Relaxed structures from a DFT study of these cases:
- Al on In's site with added H near the interface of amorphous Al2O3 on amorphous In3GaZn2O8
- Al on In's site near the interface of amorphous Al2O3 on amorphous In3GaZn2O8

They can include metastable forms and reference structures, such as a clean host or a free molecule. Learned potentials proposed many of the starting structures, and made any amorphous part.

A periodic cell (Al53Ga10HIn29O158Zn20, charge +3), relaxed in r2SCAN:
271
Lattice="11 0 0 0 11 0 0 0 26.1985" pbc="T T T"
O 0.308 10.066 0.227
O 7.518 9.475 0.267
In 8.244 3.518 0.387
In 2.556 3.785 0.638
O 5.545 7.16 0.631
Zn 6.88 0.231 0.798
Zn 3.561 0.371 0.768
O 9.21 5.186 1.039
Ga 5.733 5.279 1.052
In 3.474 7.473 1.109
In 9.381 9.117 1.075
O 5.976 3.22 1.165
O 1.321 7.739 1.177
O 3.855 5.239 1.442
In 0.074 6.052 1.408
Zn 0.06 2.491 1.603
O 9.198 2.256 1.72
O 3.27 9.7 1.741
O 3.301 2.073 1.927
Zn 1.336 9.707 1.953
O 1.04 4.035 2.293
O 9.44 7.518 2.441
O 5.843 0.145 2.464
O 0.877 0.843 2.531
O 8.856 10.531 2.587
Zn 8.445 5.762 2.718
In 5.335 2.161 2.803
O 6.51 5.649 2.799
O 3.955 7.306 3.189
Ga 10.348 0.164 3.432
Zn 4.128 5.225 3.427
Ga 2.333 1.575 3.465
Zn 8.886 2.791 3.517
O 0.248 9.499 3.65
In 4.304 9.505 3.551
O 0.578 6.57 3.667
O 7.18 2.029 3.947
O 9.442 4.555 4.053
Ga 10.207 7.796 4.135
In 7.289 10.738 4.12
O 6.162 8.976 4.234
O 3.508 0.388 4.3
O 4.701 3.554 4.252
In 0.657 4.498 4.335
Zn 2.329 7.17 4.298
O 10.064 1.534 4.588
In 6.413 6.945 4.566
O 1.774 2.608 4.903
O 2.674 5.336 4.865
O 8.547 7.179 5.062
O 2.953 8.768 5.255
Zn 1.193 9.57 5.372
In 6.349 2.944 5.621
O 8.783 10.211 5.658
O 6.849 5.055 5.757
O 6.34 0.536 5.943
O 10.854 8.187 5.941
Zn 4.328 0.518 6.022
In 3.184 3.85 6.131
In 8.975 5.09 6.068
O 5.224 7.08 6.327
In 9.215 1.102 6.438
O 0.125 4.887 6.356
Zn 1.186 1.625 6.527
O 4.574 2.376 6.636
O 8.134 3.008 6.811
In 8.87 8.455 6.862
O 1.243 10.707 6.903
Zn 0.431 6.638 7.038
In 3.861 8.325 7.135
Zn 5.808 5.578 7.322
O 10.629 2.053 7.543
O 9.414 6.518 7.687
O 4.388 10.354 7.682
O 2.192 2.823 7.772
O 1.8 7.818 7.936
In 6.528 10.793 7.883
O 4.195 4.715 8.032
O 7.212 8.829 8.128
Ga 0.955 9.525 8.24
O 8.446 0.551 8.384
In 4.1 2.487 8.678
In 7.977 2.654 8.871
O 10.226 9.244 8.895
O 6.056 1.675 8.972
O 6.908 5.172 8.969
In 0.481 3.134 9.061
Zn 8.874 5.669 9.302
O 4.33 8.057 9.304
O 9.512 3.897 9.723
Zn 2.246 7.698 9.918
In 6.512 8.079 9.946
O 1.882 9.732 9.885
In 4.041 10.149 9.871
In 4.147 5.224 10.036
O 3.346 1.104 10.065
O 6.208 5.889 10.071
In 9.415 0.094 10.158
O 2.007 3.994 10.344
O 10.938 1.472 10.37
Ga 10.151 8.111 10.418
O 8.513 7.229 10.477
Zn 1.548 0.529 10.645
O 4.65 3.312 10.687
O 0.546 6.959 10.665
O 6.044 10.055 10.65
O 8.04 1.676 10.877
Zn 6.041 1.793 10.965
O 3.24 6.597 11.317
Ga 3.082 2.788 11.61
O 9.934 9.592 11.571
In 9.268 2.969 11.899
In 1.364 5.378 11.889
Zn 7.819 6.386 12.156
O 3.824 9.334 12.182
O 2.135 1.355 12.338
O 6.02 7.507 12.394
Al 4.281 7.598 12.364
O 10.884 4.028 12.465
O 7.918 4.539 12.536
Zn 5.612 10.372 12.596
O 5.301 1.291 12.656
O 2.947 4.188 12.82
O 10.034 1.415 13.273
Ga 9.907 9.064 13.349
O 8.646 7.697 13.408
Ga 0.839 1.491 13.609
In 2.373 9.574 13.62
O 0.62 8.387 13.74
H 2.858 6.56 13.89
O 3.454 7.326 13.932
O 0.953 5.728 14.042
Ga 5.89 2.105 14.166
O 5.671 3.93 14.25
Al 7.53 4.246 14.238
Al 10.984 4.266 14.208
O 7.711 2.431 14.386
Zn 3.79 4.307 14.473
In 6.973 8.186 14.499
O 6.236 10.156 14.453
O 1.289 10.995 14.588
O 0.957 2.912 14.746
O 9.403 4.564 14.934
O 9.443 9.99 14.859
Al 0.663 7.138 15.015
In 9.141 1.1 15.195
O 7.241 5.771 15.283
O 3.007 9.305 15.606
O 5.224 1.465 15.812
O 3.976 5.736 15.937
O 10.123 7.269 15.859
O 5.515 7.618 15.921
Al 8.92 5.961 15.967
Al 3.599 7.606 15.993
Al 6.099 10.909 16.097
O 1.888 6.887 16.215
O 3.019 3.483 16.268
Al 9.677 8.987 16.332
Al 1.809 10.485 16.292
Al 5.714 5.779 16.381
Al 1.206 2.623 16.533
O 7.985 8.436 16.54
O 7.738 0.349 16.669
O 10.366 2.062 16.658
Al 2.322 5.161 16.716
O 2.045 1.117 16.86
Al 4.539 2.759 16.923
O 0.261 9.68 16.92
O 0.618 4.326 16.961
O 5.731 4.097 17.154
O 5.44 9.795 17.298
Al 9.732 3.533 17.429
O 8.82 5.093 17.486
Al 6.486 8.237 17.47
O 8.006 2.807 17.811
O 6.558 6.37 17.927
O 3.81 7.748 17.879
Al 7.222 4.374 18.116
O 2.569 10.209 18.145
Al 7.846 1.133 18.282
O 4.192 1.964 18.423
Al 4.087 9.407 18.374
O 2.502 5.294 18.459
Al 2.503 1.103 18.708
O 1.386 2.577 18.736
Al 0.794 9.593 18.666
Al 2.671 6.949 18.987
O 6.425 0.537 19.149
Al 1.083 4.364 19.141
O 10.157 3.471 19.19
O 1.285 7.981 19.162
O 6.768 8.528 19.214
O 10.104 9.077 19.246
O 9.294 0.825 19.285
O 10.984 5.734 19.439
O 0.789 0.204 19.515
Al 10.842 1.821 19.513
Al 7.155 6.789 19.673
O 7.458 4.724 19.849
Al 10.613 7.425 19.91
Al 5.046 1.518 19.963
Al 9.382 5.029 19.981
O 8.869 6.799 20.009
O 4.493 9.357 20.141
Al 6.34 9.972 20.308
Al 9.424 10.33 20.253
O 3.313 0.864 20.382
O 3.389 6.776 20.571
O 5.868 2.828 20.949
O 1.803 4.299 20.902
O 5.882 6.382 20.854
O 7.929 10.205 21.076
O 0.41 1.898 21.238
Al 6.075 4.63 21.327
Al 4.788 7.753 21.325
O 5.526 0.362 21.389
Al 0.92 0.186 21.453
O 2.032 9.815 21.53
Al 3.75 10.473 21.497
O 0.101 7.423 21.621
O 9.786 4.636 21.651
Al 2.898 5.491 21.668
O 10.375 10.401 21.713
O 6.135 8.781 21.959
Al 1.323 3.081 22.095
O 4.319 4.568 22.214
Al 6.458 1.68 22.299
Al 1.651 8.155 22.395
Al 0.063 5.76 22.547
O 3.581 8.292 22.587
O 8.121 2.274 22.689
Al 7.515 9.568 22.673
O 7.133 4.846 22.823
O 1.841 6.308 22.815
O 2.717 2.401 23.004
Al 8.755 4.056 22.973
O 0.603 4.046 23.329
O 3.932 10.912 23.304
O 0.961 0.415 23.414
Al 10.413 10.008 23.424
Al 4.094 3.388 23.519
O 8.943 8.902 23.484
O 6.989 0.081 23.58
O 5.54 2.376 23.69
O 9.799 5.887 23.806
Al 2.592 0.848 23.879
O 0.698 8.806 23.866
O 4.963 6.449 24.061
Al 6.506 5.762 24.229
Al 4.092 7.912 24.217
Al 8.473 1.466 24.262
Al 9.209 7.38 24.436
Al 5.362 10.807 24.361
O 9.787 0.315 24.575
O 9.292 3.355 24.601
O 7.508 7.113 24.848
O 5.337 9.1 24.826
Al 0.02 3.864 24.958
O 3.972 3.397 25.304
Al 0.47 0.612 25.378
O 2.771 8.044 25.359
O 2.288 0.611 25.557
Al 5.653 2.602 25.596
O 6.55 4.601 25.57
Al 0.977 8.408 25.629
O 7.415 1.783 25.669
O 5.143 0.771 25.847
O 10.225 7.755 25.829
Al 6.504 8.211 25.827
O 0.414 2.344 25.855
O 0.977 4.959 25.972

A periodic cell (Al53Ga10HIn29O158Zn20, charge +3), relaxed in r2SCAN:
271
Lattice="11 0 0 0 11 0 0 0 26.1985" pbc="T T T"
O 0.343 10.127 0.212
In 8.293 3.503 0.309
O 7.519 9.455 0.267
In 2.542 3.776 0.601
O 5.569 7.12 0.614
Zn 6.856 0.203 0.801
Zn 3.55 0.39 0.768
Ga 5.738 5.24 1.046
O 9.261 5.174 0.996
In 3.499 7.463 1.101
In 9.398 9.164 1.08
O 5.974 3.202 1.154
O 1.355 7.784 1.191
O 3.858 5.22 1.438
In 0.102 6.092 1.402
Zn 0.052 2.528 1.556
O 9.193 2.258 1.695
O 3.292 9.709 1.724
O 3.309 2.081 1.933
Zn 1.354 9.754 1.939
O 1.061 4.024 2.294
O 9.444 7.527 2.418
O 5.83 0.14 2.47
O 0.876 0.871 2.514
O 8.855 10.561 2.576
Zn 8.461 5.757 2.656
In 5.335 2.166 2.794
O 6.535 5.626 2.779
O 3.985 7.298 3.183
Ga 10.352 0.198 3.415
Zn 4.101 5.198 3.414
Ga 2.325 1.595 3.46
Zn 8.876 2.812 3.48
In 4.318 9.515 3.532
O 0.591 6.57 3.64
O 0.243 9.523 3.627
O 7.184 2.036 3.927
O 9.448 4.567 4.02
Ga 10.221 7.799 4.098
In 7.291 10.745 4.098
O 6.172 8.975 4.223
O 3.462 0.369 4.3
O 4.689 3.541 4.261
In 0.656 4.491 4.317
Zn 2.342 7.164 4.266
In 6.412 6.936 4.523
O 10.071 1.573 4.569
O 1.776 2.609 4.921
O 2.671 5.334 4.871
O 8.555 7.183 5.03
O 2.952 8.761 5.229
Zn 1.205 9.59 5.335
In 6.338 2.923 5.608
O 8.791 10.25 5.629
O 6.852 5.038 5.72
O 6.301 0.546 5.886
O 10.874 8.188 5.902
Zn 4.286 0.502 6.016
In 8.969 5.1 6.028
In 3.179 3.841 6.142
O 0.111 4.887 6.332
O 5.249 7.067 6.305
In 9.237 1.133 6.418
Zn 1.188 1.63 6.545
O 4.562 2.352 6.647
O 8.119 3 6.804
In 8.906 8.469 6.784
O 1.252 10.705 6.886
Zn 0.432 6.632 7.008
In 3.855 8.3 7.088
Zn 5.795 5.53 7.271
O 10.629 2.067 7.558
O 9.402 6.529 7.659
O 4.416 10.315 7.677
O 2.19 2.808 7.81
In 6.532 10.825 7.808
O 1.79 7.799 7.916
O 4.188 4.7 8.003
O 7.23 8.861 7.983
Ga 0.97 9.523 8.223
O 8.446 0.549 8.359
In 4.091 2.43 8.691
In 7.979 2.648 8.863
O 6.916 5.125 8.933
O 10.23 9.247 8.869
O 6.063 1.651 8.987
In 0.488 3.124 9.101
O 4.357 7.964 9.209
Zn 8.91 5.635 9.258
O 9.513 3.877 9.73
In 6.528 7.953 9.655
Zn 2.186 7.672 9.901
O 1.901 9.692 9.861
In 4.096 10.031 9.898
In 4.089 5.241 9.99
O 6.197 5.839 10.031
In 9.435 0.092 10.126
O 3.443 0.986 10.059
O 10.99 1.423 10.358
O 1.998 4.051 10.364
O 8.502 7.209 10.431
Ga 10.138 8.125 10.39
Zn 1.63 0.506 10.641
O 4.604 3.321 10.672
O 0.496 6.939 10.663
O 6.093 9.743 10.779
O 8.035 1.663 10.867
Zn 6.024 1.85 10.972
O 3.211 6.627 11.294
O 9.93 9.595 11.549
Ga 3.05 2.875 11.65
In 9.263 2.926 11.916
In 1.358 5.435 11.963
H 6.218 8.304 12.029
O 3.796 9.356 12.144
Zn 8.051 6.354 12.153
O 2.135 1.423 12.314
O 10.89 3.982 12.438
O 7.936 4.54 12.539
O 5.924 7.49 12.496
Al 4.119 7.593 12.479
O 5.307 1.327 12.658
Zn 5.506 10.424 12.658
O 2.947 4.261 12.841
O 10.034 1.383 13.289
O 8.572 7.793 13.342
Ga 9.911 9.109 13.341
Ga 0.852 1.464 13.61
O 0.58 8.382 13.741
In 2.409 9.464 13.717
O 0.824 5.701 14.037
O 3.411 7.471 14.024
Ga 5.863 2.15 14.182
O 5.678 3.978 14.235
Al 10.94 4.215 14.187
Al 7.531 4.261 14.25
O 7.695 2.437 14.37
Zn 3.827 4.548 14.433
O 6.205 10.168 14.482
In 7.043 8.242 14.637
O 1.315 10.973 14.578
O 0.929 2.89 14.752
O 9.373 4.526 14.931
O 9.412 9.982 14.874
Al 0.675 7.115 14.995
In 9.121 1.111 15.215
O 7.264 5.797 15.304
O 3.011 9.352 15.724
O 5.194 1.498 15.813
O 10.105 7.266 15.834
Al 3.581 7.604 15.91
O 3.997 5.753 15.973
Al 8.949 5.922 15.985
O 5.545 7.634 15.968
Al 6.062 10.941 16.12
O 1.863 6.867 16.231
O 2.984 3.509 16.284
Al 9.695 8.981 16.349
Al 1.788 10.507 16.316
Al 5.731 5.809 16.422
Al 1.199 2.636 16.535
O 7.999 8.483 16.615
O 7.705 0.379 16.676
O 10.352 2.056 16.679
Al 2.31 5.168 16.73
O 2.029 1.131 16.88
Al 4.507 2.797 16.925
O 0.249 9.694 16.948
O 0.589 4.314 17.014
O 5.735 4.11 17.166
O 5.439 9.82 17.334
Al 9.736 3.519 17.48
O 8.828 5.082 17.506
Al 6.476 8.257 17.516
O 8.002 2.806 17.843
O 3.81 7.748 17.871
O 6.58 6.373 17.963
Al 7.225 4.375 18.139
O 2.546 10.232 18.198
Al 7.838 1.132 18.301
O 4.182 1.973 18.42
Al 4.059 9.405 18.364
O 2.496 5.294 18.47
Al 2.494 1.109 18.725
Al 0.792 9.594 18.698
O 1.372 2.568 18.779
Al 2.678 6.954 18.975
O 6.423 0.536 19.176
O 10.137 3.463 19.247
Al 1.085 4.36 19.152
O 1.284 7.974 19.176
O 6.777 8.53 19.249
O 9.283 0.822 19.309
O 10.107 9.069 19.281
O 10.983 5.72 19.49
O 0.762 0.2 19.559
Al 10.834 1.817 19.552
Al 7.17 6.795 19.697
O 7.465 4.714 19.876
Al 10.623 7.419 19.941
Al 5.03 1.507 19.951
Al 9.384 5.026 20.043
O 8.876 6.796 20.052
O 4.492 9.357 20.143
Al 6.339 9.97 20.329
Al 9.428 10.328 20.279
O 3.318 0.86 20.392
O 3.409 6.774 20.556
O 5.858 2.823 20.928
O 1.824 4.292 20.899
O 5.892 6.379 20.866
O 7.931 10.197 21.102
O 0.398 1.901 21.277
Al 6.066 4.63 21.316
Al 4.793 7.754 21.311
O 5.518 0.35 21.412
Al 0.908 0.188 21.483
O 2.025 9.818 21.549
Al 3.742 10.457 21.51
Al 2.921 5.487 21.648
O 0.115 7.415 21.65
O 9.748 4.663 21.739
O 10.369 10.398 21.748
O 6.142 8.765 21.963
Al 1.355 3.077 22.098
O 4.333 4.557 22.201
Al 6.41 1.687 22.261
Al 1.67 8.154 22.407
Al 0.126 5.758 22.581
O 3.603 8.305 22.582
O 8.101 2.152 22.677
Al 7.539 9.502 22.678
O 7.131 4.78 22.81
O 1.903 6.323 22.804
Al 8.689 3.877 22.914
O 2.752 2.38 22.979
O 0.68 4.069 23.319
O 3.926 10.891 23.33
O 0.965 0.42 23.444
Al 4.105 3.384 23.512
O 8.975 8.857 23.495
Al 10.436 9.986 23.452
O 7.008 10.993 23.635
O 5.549 2.358 23.68
Al 2.601 0.86 23.895
O 0.729 8.804 23.882
O 10.097 5.931 24.006
O 5.004 6.43 24.039
Al 8.343 1.247 24.234
Al 6.538 5.724 24.219
Al 4.11 7.879 24.205
Al 5.353 10.757 24.378
Al 9.283 7.366 24.487
O 9.774 0.285 24.584
O 9.267 3.465 24.554
O 7.565 7.062 24.84
O 5.358 9.054 24.826
Al 10.959 4.087 24.91
O 3.987 3.395 25.291
Al 0.453 0.706 25.363
O 2.799 8.039 25.356
O 2.28 0.735 25.58
Al 5.66 2.593 25.593
O 6.557 4.564 25.558
Al 1.011 8.444 25.645
O 7.413 1.754 25.657
O 5.143 0.751 25.843
O 0.358 2.458 25.805
Al 6.538 8.166 25.815
O 10.25 7.821 25.884
O 1.032 5.034 25.984

A periodic cell (Al53Ga10HIn29O158Zn20, charge +3), relaxed in r2SCAN:
271
Lattice="11 0 0 0 11 0 0 0 26.1985" pbc="T T T"
O 0.344 10.12 0.221
In 8.304 3.495 0.309
O 7.521 9.448 0.269
In 2.546 3.777 0.592
O 5.577 7.115 0.618
Zn 6.843 0.19 0.802
Zn 3.548 0.383 0.769
Ga 5.744 5.235 1.045
O 9.263 5.167 1.015
O 5.977 3.196 1.149
In 3.505 7.458 1.104
In 9.39 9.145 1.098
O 1.355 7.773 1.202
O 3.862 5.216 1.432
In 0.105 6.083 1.418
Zn 0.054 2.555 1.547
O 9.201 2.253 1.708
O 3.285 9.704 1.73
O 3.3 2.083 1.925
Zn 1.349 9.735 1.948
O 1.053 4.053 2.299
O 5.812 0.138 2.47
O 0.864 0.887 2.499
O 9.428 7.524 2.454
O 8.841 10.544 2.597
Zn 8.456 5.747 2.669
In 5.332 2.164 2.785
O 6.529 5.619 2.785
O 3.975 7.291 3.187
Ga 10.351 0.209 3.385
Zn 4.098 5.191 3.409
Ga 2.312 1.604 3.453
Zn 8.876 2.803 3.494
In 4.301 9.51 3.545
O 0.229 9.53 3.641
O 0.57 6.584 3.68
O 7.181 2.03 3.924
O 9.438 4.559 4.043
Ga 10.192 7.804 4.144
In 7.273 10.741 4.104
O 4.674 3.527 4.246
O 6.163 8.966 4.206
O 3.404 0.351 4.302
In 0.644 4.501 4.33
Zn 2.334 7.164 4.272
In 6.409 6.934 4.531
O 10.039 1.527 4.59
O 1.753 2.612 4.914
O 2.669 5.335 4.864
O 8.538 7.185 5.079
O 2.958 8.742 5.248
Zn 1.212 9.581 5.332
In 6.322 2.924 5.595
O 6.831 5.032 5.71
O 6.218 0.549 5.845
O 8.638 10.228 5.767
Zn 4.219 0.534 6.015
O 10.84 8.218 5.95
In 8.949 5.09 6.051
In 3.151 3.857 6.152
In 9.218 1.119 6.446
O 0.104 4.878 6.354
O 5.301 7.117 6.354
Zn 1.19 1.612 6.536
O 4.548 2.381 6.648
O 8.107 2.983 6.806
In 8.85 8.436 6.89
O 1.291 10.691 6.883
Zn 0.411 6.636 7.02
In 3.86 8.303 7.122
Zn 5.778 5.53 7.272
O 10.646 1.962 7.598
O 9.392 6.498 7.689
O 4.383 10.341 7.656
In 6.527 10.762 7.718
O 2.169 2.823 7.791
O 1.799 7.797 7.931
O 4.147 4.736 8.002
O 7.223 8.856 8.216
Ga 0.942 9.507 8.201
O 8.387 0.559 8.38
In 4.079 2.46 8.686
In 7.883 2.652 8.875
O 6.913 4.978 8.866
O 10.205 9.234 8.86
O 6.005 1.591 9.024
In 0.464 3.132 9.082
Zn 8.866 5.609 9.294
O 4.37 8.092 9.286
O 9.483 3.838 9.712
In 4 10.134 9.839
O 6.203 5.728 9.942
Zn 2.156 7.705 9.926
In 6.475 7.938 9.93
O 1.834 9.723 9.861
O 3.327 1.062 10.039
In 4.075 5.252 10.004
In 9.468 0.089 10.076
O 1.978 4.04 10.348
O 10.934 1.474 10.41
Ga 10.087 8.095 10.396
O 8.488 7.16 10.451
H 6.684 10.782 10.489
Zn 1.552 0.516 10.676
O 4.581 3.335 10.677
O 0.473 6.943 10.651
O 6.085 10.072 10.769
O 7.984 1.636 10.89
Zn 6.01 2.009 11.046
O 3.172 6.642 11.27
O 9.889 9.587 11.534
Ga 3.005 2.866 11.632
In 9.277 2.912 11.885
In 1.339 5.441 11.943
O 5.963 7.417 12.017
O 3.843 9.387 12.073
Zn 7.746 6.379 12.166
O 2.121 1.411 12.325
O 10.911 3.952 12.425
Al 4.258 7.599 12.352
O 7.942 4.526 12.527
O 5.275 1.362 12.691
O 2.938 4.267 12.813
Zn 5.415 10.452 12.759
O 10.035 1.381 13.306
Ga 9.905 9.076 13.325
O 8.558 7.765 13.353
Ga 0.854 1.438 13.634
O 0.591 8.356 13.71
In 2.444 9.405 13.673
O 3.584 7.503 13.944
O 0.829 5.685 14.023
Ga 5.858 2.169 14.212
O 5.698 3.998 14.23
Al 10.957 4.189 14.17
Al 7.562 4.251 14.239
Zn 3.875 4.634 14.35
O 7.691 2.43 14.398
O 6.209 10.207 14.514
O 1.346 10.924 14.546
In 7.109 8.322 14.663
O 0.943 2.873 14.762
O 9.398 4.501 14.932
O 9.414 9.959 14.865
Al 0.673 7.099 14.976
In 9.126 1.108 15.221
O 7.294 5.777 15.305
O 3.048 9.335 15.686
O 5.197 1.514 15.839
O 10.121 7.256 15.835
O 4.038 5.756 15.939
Al 3.641 7.604 15.862
Al 8.974 5.901 15.974
O 5.598 7.643 15.954
O 1.911 6.868 16.163
Al 6.066 10.967 16.156
O 2.986 3.514 16.299
Al 1.822 10.489 16.285
Al 5.771 5.807 16.404
Al 9.725 8.975 16.351
Al 1.224 2.634 16.547
O 8.03 8.502 16.642
O 7.72 0.381 16.688
O 10.367 2.045 16.69
Al 2.337 5.172 16.703
O 2.047 1.115 16.858
Al 4.508 2.818 16.934
O 0.281 9.683 16.93
O 0.597 4.318 17.019
O 5.748 4.118 17.173
O 5.458 9.818 17.345
Al 9.753 3.518 17.474
O 8.847 5.08 17.507
Al 6.5 8.255 17.523
O 8.017 2.807 17.849
O 3.837 7.74 17.852
O 6.601 6.377 17.96
Al 7.242 4.377 18.137
O 2.571 10.22 18.181
Al 7.856 1.136 18.31
O 4.192 1.976 18.422
O 2.509 5.302 18.446
Al 4.077 9.392 18.364
Al 2.51 1.097 18.708
Al 0.815 9.59 18.681
O 1.388 2.561 18.751
Al 2.704 6.953 18.961
Al 1.096 4.361 19.122
O 6.437 0.536 19.179
O 10.158 3.461 19.244
O 1.304 7.969 19.161
O 9.3 0.816 19.312
O 6.79 8.527 19.257
O 10.127 9.067 19.268
O 0.786 0.195 19.543
Al 10.853 1.812 19.535
O 0 5.719 19.49
Al 7.186 6.79 19.698
Al 5.04 1.505 19.948
O 7.479 4.716 19.876
Al 10.641 7.417 19.932
Al 9.4 5.024 20.038
O 8.893 6.796 20.049
O 4.504 9.351 20.145
Al 6.351 9.968 20.331
Al 9.44 10.318 20.273
O 3.329 0.851 20.384
O 3.427 6.769 20.545
O 5.87 2.822 20.925
O 1.841 4.282 20.878
O 5.907 6.378 20.869
O 7.946 10.191 21.103
O 0.417 1.894 21.262
Al 6.078 4.628 21.313
Al 4.804 7.75 21.311
O 5.529 0.348 21.413
Al 0.924 0.181 21.468
O 2.038 9.812 21.547
Al 3.754 10.455 21.506
Al 2.931 5.48 21.631
O 0.128 7.417 21.643
O 9.753 4.662 21.739
O 10.386 10.389 21.738
O 6.15 8.763 21.968
Al 1.368 3.074 22.083
O 4.343 4.553 22.196
Al 6.416 1.689 22.258
Al 1.681 8.148 22.406
Al 0.136 5.757 22.571
O 3.611 8.291 22.584
O 8.108 2.141 22.686
Al 7.553 9.493 22.678
O 7.139 4.772 22.81
O 1.913 6.314 22.79
Al 8.696 3.868 22.913
O 2.759 2.374 22.973
O 0.69 4.064 23.307
O 3.93 10.885 23.327
O 0.968 0.411 23.439
Al 10.455 9.988 23.446
Al 4.111 3.38 23.507
O 8.991 8.856 23.493
O 7.014 10.976 23.642
O 5.556 2.353 23.678
Al 2.603 0.854 23.89
O 0.737 8.794 23.886
O 10.126 5.939 24.008
O 5.012 6.42 24.05
Al 8.338 1.22 24.235
Al 6.549 5.717 24.219
Al 4.112 7.865 24.21
Al 5.354 10.746 24.376
Al 9.296 7.366 24.487
O 9.782 0.28 24.583
O 9.275 3.486 24.558
O 7.575 7.059 24.835
O 5.356 9.045 24.832
Al 10.967 4.1 24.897
O 3.994 3.391 25.286
Al 0.456 0.703 25.37
O 2.8 8.026 25.363
O 2.282 0.728 25.576
Al 5.666 2.587 25.59
O 6.569 4.56 25.56
O 7.42 1.746 25.659
Al 1.011 8.435 25.652
O 5.145 0.744 25.841
O 0.365 2.461 25.801
Al 6.542 8.157 25.813
O 10.249 7.814 25.898
O 1.037 5.035 25.984
